Relaxed point defects in BiSbSe3 (Pnma)

Each is one defect in a periodic cell, named by the atoms that it adds and removes. Nearby atoms may have rearranged, and its site needn't be the most stable one. Unless it was free, the lattice is the bulk crystal's, which may come from another functional.

One Se vacancy (Bi12Sb12Se35, charge -2), relaxed in r2SCAN+rVV10:
59
Lattice="0 0 11.5773 11.9027 0 0 0 12.1959 0" pbc="T T T"
Sb 10.225 7.06 0.392
Sb 10.188 2.945 0.724
Se 4.443 3.019 0.686
Se 4.457 7.084 0.659
Se 4.416 11.166 0.7
Sb 9.967 11.167 0.878
Se 0.8 3.139 1.367
Se 0.711 7.095 1.402
Se 0.587 11.275 1.524
Bi 5.78 0.988 2.03
Bi 5.854 5.073 1.983
Bi 5.845 9.118 1.973
Se 9.476 5.112 2.206
Se 9.41 8.99 2.272
Bi 10.878 0.963 3.052
Se 3.441 1.031 3.585
Se 3.479 5.089 3.569
Se 3.47 9.144 3.569
Bi 11.798 5.049 3.911
Bi 11.798 9.189 3.957
Se 6.64 7.116 4.287
Se 6.621 11.175 4.332
Se 6.618 3.072 4.363
Se 10.243 3.173 5.125
Se 10.426 7.117 5.159
Se 10.264 11.042 5.24
Sb 4.167 3.031 5.335
Sb 4.243 7.102 5.324
Sb 4.187 11.149 5.339
Se 1.407 0.981 6.208
Sb 7.793 5.038 6.323
Sb 7.812 9.223 6.34
Sb 7.728 1.029 6.372
Se 1.541 5.046 6.411
Se 1.552 9.151 6.38
Se 5.303 1.035 7.322
Se 5.345 5.103 7.338
Se 5.332 9.181 7.32
Bi 0.115 2.956 7.603
Bi 0.123 11.216 7.642
Bi 0.144 7.117 7.809
Se 8.475 3.047 8.101
Se 8.53 7.139 8.077
Se 8.46 11.206 8.12
Se 2.536 3.02 9.216
Se 2.565 11.19 9.243
Se 2.583 7.22 9.278
Bi 6.113 7.144 9.618
Bi 6.075 3.078 9.711
Bi 6.053 11.225 9.714
Se 11.278 1.033 9.986
Se 11.339 5.103 9.98
Se 11.283 9.152 9.981
Sb 1.778 1.036 10.92
Sb 1.781 9.159 10.95
Se 7.494 1.07 11.014
Se 7.482 5.124 10.953
Se 7.466 9.21 10.963
Sb 1.786 5.042 11.07

One Se vacancy (Bi12Sb12Se35, charge -1, atomic moments summing to 0.5 μB), relaxed in r2SCAN+rVV10:
59
Lattice="0 0 11.5773 11.9027 0 0 0 12.1959 0" pbc="T T T"
Sb 10.189 7.115 0.431
Se 4.433 3.015 0.671
Sb 10.186 3.022 0.677
Se 4.434 7.096 0.654
Se 4.437 11.171 0.666
Sb 10.163 11.249 0.772
Se 0.682 7.103 1.435
Se 0.74 3.063 1.49
Se 0.741 11.157 1.518
Bi 5.783 1.003 2.017
Bi 5.82 5.073 1.979
Bi 5.825 9.125 1.966
Se 9.436 5.138 2.216
Se 9.447 9.098 2.237
Bi 11.213 0.975 3.216
Se 3.444 1.03 3.584
Se 3.443 5.095 3.575
Se 3.45 9.155 3.575
Bi 11.778 5.072 3.875
Bi 11.793 9.166 3.891
Se 6.61 3.077 4.344
Se 6.619 7.119 4.294
Se 6.613 11.177 4.334
Se 10.28 3.09 5.057
Se 10.374 7.135 5.145
Se 10.323 11.163 5.097
Sb 4.176 3.041 5.332
Sb 4.219 7.115 5.316
Sb 4.188 11.177 5.333
Se 1.461 0.979 6.264
Sb 7.738 1.039 6.349
Sb 7.758 5.067 6.326
Sb 7.769 9.205 6.327
Se 1.476 5.032 6.411
Se 1.502 9.101 6.429
Se 5.316 1.033 7.32
Se 5.336 5.101 7.342
Se 5.334 9.177 7.323
Bi 0.072 2.949 7.58
Bi 0.137 11.212 7.651
Bi 0.038 7.096 7.769
Se 8.489 3.056 8.083
Se 8.506 7.135 8.072
Se 8.502 11.203 8.08
Se 2.488 3.03 9.229
Se 2.5 7.095 9.277
Se 2.528 11.167 9.269
Bi 6.107 7.155 9.645
Bi 6.101 3.069 9.705
Bi 6.121 11.236 9.71
Se 11.248 5.046 10.035
Se 11.261 9.156 10.026
Se 11.269 1.012 10.081
Sb 1.799 1.013 10.955
Se 7.53 1.071 11.024
Sb 1.755 5.053 10.996
Se 7.472 5.126 10.968
Sb 1.766 9.114 10.989
Se 7.49 9.202 10.975

One interstitial Bi atom (Bi13Sb12Se36, charge +5), loosely relaxed in r2SCAN+rVV10:
61
Lattice="0 0 11.5773 11.9027 0 0 0 12.1959 0" pbc="T T T"
Sb 10.165 3.001 0.501
Sb 10.07 7.141 0.528
Se 4.453 2.969 0.592
Sb 10.111 11.091 0.562
Se 4.576 11.205 0.635
Se 4.411 7.122 0.705
Bi 2.471 0.913 1.11
Se 0.617 7.031 1.522
Se 0.618 3.052 1.656
Se 0.579 11.077 1.724
Bi 6.145 1.034 1.777
Bi 5.747 5.096 2.025
Bi 5.893 9.099 2.039
Se 9.384 0.986 2.288
Se 9.425 4.987 2.255
Se 9.404 9.145 2.291
Se 3.344 5.095 3.617
Se 3.437 9.145 3.561
Se 3.116 1.015 3.737
Bi 11.676 0.968 3.834
Bi 11.715 5.045 3.767
Bi 11.867 9.023 3.991
Se 6.616 7.09 4.223
Se 6.594 3.036 4.284
Se 6.591 11.21 4.299
Se 10.339 3.043 5.189
Se 10.395 7.034 5.239
Se 10.419 11.087 5.23
Sb 4.198 7.131 5.271
Sb 4.252 3.21 5.373
Sb 4.223 11.027 5.364
Sb 7.691 1.019 6.246
Sb 7.8 5.146 6.248
Sb 7.781 9.156 6.307
Se 1.501 8.949 6.443
Se 1.569 4.948 6.801
Se 1.485 0.973 6.859
Se 5.374 5.07 7.231
Se 5.335 9.178 7.269
Se 5.332 1.033 7.375
Bi 11.87 10.942 7.717
Bi 11.502 3.035 7.792
Bi 11.875 7.095 7.879
Se 8.473 3.082 8.023
Se 8.517 11.157 8.03
Se 8.444 7.111 8.069
Se 2.517 3.859 8.756
Se 2.631 10.676 9.156
Sb 2.173 1.046 9.431
Se 2.416 7.207 9.452
Bi 6.143 11.185 9.523
Bi 6.133 3.114 9.601
Bi 6.084 7.135 9.785
Se 11.528 0.972 10.024
Se 11.183 5.064 10.153
Se 11.219 9.119 10.232
Se 7.589 1.078 10.885
Se 7.465 9.172 10.991
Se 7.466 5.123 11.056
Sb 1.715 5.23 11.087
Sb 1.766 9.12 11.193

One interstitial Bi atom (Bi13Sb12Se36, charge +4, atomic moments summing to 0.7 μB), loosely relaxed in r2SCAN+rVV10:
61
Lattice="0 0 11.5773 11.9027 0 0 0 12.1959 0" pbc="T T T"
Sb 10.173 3.07 0.498
Sb 10.159 11.116 0.492
Sb 10.085 7.114 0.561
Se 4.513 2.954 0.65
Se 4.423 7.09 0.728
Se 4.548 11.203 0.652
Bi 2.474 0.957 1.141
Se 0.6 7.095 1.572
Se 0.633 3.1 1.654
Se 0.6 11.086 1.695
Bi 6.162 0.998 1.808
Bi 5.836 5.089 2.045
Bi 5.873 9.087 2.063
Se 9.384 5.002 2.25
Se 9.411 1 2.254
Se 9.372 9.199 2.258
Se 3.4 5.08 3.573
Se 3.42 9.149 3.563
Se 3.147 1.008 3.775
Bi 11.649 0.992 3.83
Bi 11.759 5.097 3.881
Bi 11.773 9.067 3.91
Se 6.589 3.027 4.315
Se 6.593 7.095 4.254
Se 6.597 11.187 4.321
Se 10.341 3.065 5.21
Se 10.277 7.097 5.163
Se 10.388 11.158 5.238
Sb 4.158 7.12 5.26
Sb 4.23 3.203 5.385
Sb 4.232 11.029 5.38
Sb 7.707 1.027 6.297
Sb 7.771 5.114 6.32
Sb 7.769 9.14 6.326
Se 1.442 5.07 6.44
Se 1.46 8.989 6.394
Se 1.572 0.974 6.909
Se 5.329 5.071 7.274
Se 5.328 9.161 7.28
Se 5.323 1.016 7.371
Bi 11.743 3.14 7.716
Bi 11.868 7.065 7.702
Bi 11.856 10.972 7.734
Se 8.481 3.069 8.063
Se 8.431 7.107 8.096
Se 8.502 11.148 8.056
Se 2.62 3.634 9.031
Se 2.648 10.603 9.07
Se 2.42 7.103 9.378
Sb 2.13 1.013 9.536
Bi 6.109 3.101 9.591
Bi 6.129 11.18 9.564
Bi 6.048 7.139 9.793
Se 11.485 0.984 10.015
Se 11.216 5.079 10.164
Se 11.229 9.116 10.187
Se 7.582 1.058 10.909
Se 7.448 5.117 11.012
Se 7.446 9.172 11.004
Sb 1.755 5.161 11.093
Sb 1.781 9.045 11.099

One interstitial Sb atom (Bi12Sb13Se36, charge +5), relaxed in r2SCAN+rVV10:
61
Lattice="0 0 11.5773 11.9027 0 0 0 12.1959 0" pbc="T T T"
Sb 10.157 7.113 0.466
Se 4.475 7.09 0.648
Sb 10.198 11.005 0.581
Se 4.475 11.132 0.576
Se 4.394 2.986 0.653
Se 0.707 7.116 1.42
Se 0.733 11.167 1.505
Se 0.432 3.07 1.648
Bi 5.87 9.125 1.831
Bi 5.798 0.978 1.979
Bi 5.783 5.035 2.064
Sb 9.784 2.969 2.178
Se 9.5 9.019 2.214
Se 9.313 5.531 2.484
Se 9.408 0.173 2.902
Se 3.439 0.976 3.593
Se 3.404 5.095 3.586
Se 3.503 9.141 3.58
Bi 0.04 9.134 3.764
Bi 0.415 1.016 3.902
Bi 0.038 5.271 3.956
Se 6.594 3.029 4.254
Se 6.596 7.062 4.402
Se 6.562 11.205 4.423
Se 10.436 3.061 4.819
Se 10.359 11.279 4.857
Se 10.42 7.279 5.213
Sb 4.22 3.03 5.335
Sb 4.137 7.087 5.326
Sb 4.123 11.112 5.382
Sb 7.649 0.841 6.258
Sb 7.68 5.238 6.274
Se 1.512 5.14 6.431
Sb 7.721 9.128 6.365
Se 1.509 9.215 6.432
Se 1.589 0.998 6.482
Se 5.319 1.022 7.369
Se 5.315 5.06 7.35
Se 5.306 9.168 7.431
Bi 0.059 7.206 7.665
Bi 0.235 3.07 7.797
Bi 0.191 11.189 7.916
Se 8.586 11.161 8.012
Se 8.683 3.051 8.082
Se 8.489 7.115 8.07
Se 2.508 3.056 9.348
Se 2.501 7.077 9.371
Se 2.479 11.277 9.417
Bi 6.056 7.144 9.599
Bi 6.203 11.169 9.611
Bi 5.97 3.037 9.704
Se 11.293 5.125 9.941
Se 11.244 1.038 10.024
Se 11.305 9.205 10.121
Sb 9.488 3.154 10.567
Se 7.529 9.136 10.932
Se 7.43 5.059 11.019
Se 7.537 1.093 11.065
Sb 1.791 5.125 11.078
Sb 1.841 9.102 11.137
Sb 1.723 1.076 11.155

One interstitial Sb atom (Bi12Sb13Se36, charge +3), loosely relaxed in r2SCAN+rVV10:
61
Lattice="0 0 11.5773 11.9027 0 0 0 12.1959 0" pbc="T T T"
Sb 10.147 7.095 0.387
Sb 10.103 11.118 0.447
Sb 10.095 3.065 0.462
Se 4.471 2.933 0.725
Se 4.427 7.089 0.738
Se 4.5 11.252 0.727
Sb 2.546 0.948 1.432
Se 0.689 7.08 1.369
Se 0.619 3.08 1.508
Se 0.627 11.081 1.523
Bi 6.08 1.01 2.095
Bi 5.808 5.087 2.089
Bi 5.831 9.085 2.125
Se 9.367 0.988 2.196
Se 9.44 5.069 2.181
Se 9.455 9.111 2.175
Se 3.429 5.067 3.628
Se 3.437 9.181 3.622
Bi 11.796 5.099 3.808
Bi 11.798 9.089 3.837
Se 3.688 1.032 3.893
Bi 11.645 1.008 3.874
Se 6.594 7.108 4.27
Se 6.647 3.109 4.42
Se 6.65 11.133 4.409
Se 10.292 3.12 5.078
Se 10.318 7.104 5.09
Se 10.293 11.111 5.076
Sb 4.175 7.125 5.309
Sb 4.27 3.226 5.535
Sb 4.275 11.036 5.517
Sb 7.731 1.053 6.331
Se 1.404 0.94 6.354
Se 1.469 5.072 6.376
Sb 7.793 5.133 6.425
Se 1.477 9.026 6.375
Sb 7.789 9.14 6.414
Se 5.347 1.03 7.379
Se 5.348 5.154 7.37
Se 5.352 9.104 7.362
Bi 11.879 3.041 7.545
Bi 11.877 11.083 7.548
Bi -0.001 7.064 7.652
Se 8.487 3.082 8.108
Se 8.498 11.161 8.098
Se 8.507 7.123 8.181
Se 2.542 3.089 9.049
Se 2.546 11.036 9.042
Se 2.469 7.067 9.273
Bi 6.117 11.233 9.63
Bi 6.1 3.069 9.66
Se 11.111 0.977 9.816
Bi 6.072 7.155 9.828
Se 11.253 5.018 10.056
Se 11.255 9.145 10.067
Sb 1.703 0.96 10.241
Se 7.49 1.061 10.976
Sb 1.767 5.079 11.007
Se 7.428 5.095 11.043
Sb 1.78 9.037 10.997
Se 7.424 9.231 11.057

One interstitial Sb atom (Bi12Sb13Se36, charge +4, atomic moments summing to 0.7 μB), loosely relaxed in r2SCAN+rVV10:
61
Lattice="0 0 11.5773 11.9027 0 0 0 12.1959 0" pbc="T T T"
Sb 10.141 7.083 0.386
Sb 10.135 3.027 0.51
Sb 10.128 11.121 0.5
Se 4.462 2.922 0.694
Se 4.422 7.101 0.74
Se 4.502 11.249 0.693
Sb 2.551 0.942 1.329
Se 0.689 7.078 1.372
Se 0.682 3.056 1.546
Se 0.673 11.097 1.575
Bi 6.069 1.011 2.074
Bi 5.797 5.09 2.089
Bi 5.836 9.088 2.125
Se 9.383 0.976 2.237
Se 9.466 5.048 2.19
Se 9.474 9.11 2.194
Se 3.411 5.079 3.617
Se 3.433 9.179 3.612
Se 3.52 1.028 3.809
Bi 11.688 1.001 3.914
Bi 11.813 5.104 3.851
Bi 11.813 9.079 3.877
Se 6.589 7.106 4.253
Se 6.622 3.083 4.372
Se 6.636 11.162 4.37
Se 10.296 3.12 5.083
Se 10.328 7.096 5.111
Se 10.303 11.105 5.087
Sb 4.167 7.129 5.298
Sb 4.262 3.24 5.502
Sb 4.273 11.031 5.485
Sb 7.725 1.052 6.323
Se 1.383 0.945 6.399
Se 1.474 5.051 6.416
Sb 7.782 5.122 6.402
Se 1.488 9.035 6.408
Sb 7.783 9.15 6.394
Se 5.326 5.127 7.337
Se 5.329 9.135 7.326
Se 5.342 1.038 7.365
Bi 11.828 3.045 7.554
Bi 11.848 11.071 7.556
Bi 0.008 7.062 7.695
Se 8.49 3.081 8.097
Se 8.468 7.124 8.144
Se 8.505 11.17 8.084
Se 2.553 3.13 9.041
Se 2.57 11.015 9.048
Se 2.473 7.072 9.29
Bi 6.13 11.248 9.627
Bi 6.106 3.072 9.652
Bi 6.06 7.162 9.846
Se 11.152 0.972 9.868
Sb 1.748 0.973 10.141
Se 11.25 5.02 10.073
Se 11.255 9.139 10.081
Se 7.504 1.073 10.993
Sb 1.755 5.111 11.04
Se 7.425 5.106 11.044
Sb 1.774 9.027 11.023
Se 7.432 9.234 11.045

Se in place of one Bi atom (Bi11Sb12Se37, charge +1), relaxed in r2SCAN+rVV10:
60
Lattice="0 0 11.5773 11.9027 0 0 0 12.1959 0" pbc="T T T"
Sb 10.124 3.054 0.497
Sb 10.127 7.143 0.5
Sb 10.123 11.219 0.498
Se 4.385 2.838 0.694
Se 4.474 7.085 0.69
Se 4.376 11.314 0.701
Se 0.633 3.056 1.481
Se 0.64 7.121 1.475
Se 0.633 11.193 1.485
Se 5.271 0.982 1.94
Bi 5.859 5.033 2.025
Bi 5.862 9.148 2.042
Se 9.376 1.033 2.247
Se 9.41 5.093 2.236
Se 9.408 9.166 2.238
Se 3.43 5.057 3.524
Se 3.432 9.16 3.528
Se 3.433 1.006 3.599
Bi 11.734 1.042 3.753
Bi 11.777 5.107 3.845
Bi 11.783 9.176 3.851
Se 6.603 7.1 4.174
Se 6.609 3.021 4.284
Se 6.601 11.204 4.264
Se 10.378 7.157 5.14
Se 10.401 3.087 5.161
Sb 4.18 7.106 5.217
Se 10.407 11.221 5.161
Sb 4.247 3.138 5.37
Sb 4.25 11.077 5.368
Sb 7.737 1.023 6.247
Sb 7.742 5.059 6.291
Sb 7.752 9.164 6.301
Se 1.635 0.991 6.358
Se 1.538 5.09 6.421
Se 1.544 9.088 6.417
Se 5.307 5.088 7.243
Se 5.311 9.13 7.234
Se 5.336 1.019 7.281
Bi 0.206 3.017 7.685
Bi 0.084 7.104 7.723
Bi 0.218 11.188 7.689
Se 8.483 3.047 8.029
Se 8.451 7.113 8.045
Se 8.482 11.173 8.033
Se 2.55 3.058 9.349
Se 2.483 7.113 9.332
Se 2.553 11.165 9.354
Bi 6.141 3.015 9.613
Bi 6.139 11.251 9.609
Bi 6.063 7.142 9.716
Se 11.249 1.02 10.043
Se 11.261 5.07 10.06
Se 11.269 9.176 10.071
Se 7.427 1.033 11.026
Se 7.43 5.096 10.967
Se 7.429 9.194 10.971
Sb 1.749 1.013 11.056
Sb 1.76 5.095 11.06
Sb 1.767 9.113 11.068

Se in place of one Sb atom (Bi12Sb11Se37, charge +1), loosely relaxed in r2SCAN+rVV10:
60
Lattice="0 0 11.5773 11.9027 0 0 0 12.1959 0" pbc="T T T"
Sb 10.157 7.123 0.465
Se 4.406 3.019 0.607
Sb 10.111 3.1 0.597
Se 4.437 7.087 0.624
Sb 10.116 11.149 0.599
Se 4.411 11.152 0.613
Se 0.697 7.107 1.438
Se 0.662 3.025 1.461
Se 0.668 11.203 1.463
Bi 5.778 0.998 1.949
Bi 5.802 5.044 1.917
Bi 5.81 9.144 1.916
Se 9.405 1.018 2.293
Se 9.481 5.122 2.288
Se 9.472 9.123 2.288
Se 3.406 1.023 3.545
Se 3.433 5.089 3.557
Se 3.436 9.145 3.553
Bi 11.839 1.028 3.8
Bi 11.881 5.102 3.871
Bi 11.87 9.157 3.857
Se 6.599 3.046 4.275
Se 6.61 7.115 4.305
Se 6.596 11.186 4.276
Se 10.39 3.098 5.077
Se 10.387 11.191 5.08
Se 10.477 7.139 5.162
Sb 4.195 3.045 5.285
Sb 4.205 7.112 5.302
Sb 4.189 11.173 5.283
Sb 7.711 1.028 6.289
Sb 7.733 5.108 6.297
Sb 7.728 9.15 6.291
Se 1.442 0.973 6.413
Se 1.554 4.981 6.523
Se 1.55 9.164 6.513
Se 5.319 1.023 7.313
Se 5.327 5.089 7.313
Se 5.32 9.161 7.304
Bi 11.863 3.022 7.617
Bi 11.867 11.144 7.613
Bi 0.159 7.09 7.813
Se 8.501 3.045 8.036
Se 8.504 7.123 8.034
Se 8.501 11.191 8.035
Se 2.364 2.883 9.325
Se 2.37 11.325 9.342
Se 2.498 7.094 9.382
Bi 6.117 7.144 9.639
Bi 6.124 3.071 9.666
Bi 6.127 11.217 9.673
Se 11.149 1.007 10.046
Se 11.231 5.08 10.099
Se 11.243 9.135 10.092
Se 1.51 0.98 10.721
Se 7.51 1.058 10.97
Se 7.503 5.122 10.959
Se 7.507 9.186 10.959
Sb 1.722 5.006 11.122
Sb 1.729 9.127 11.131
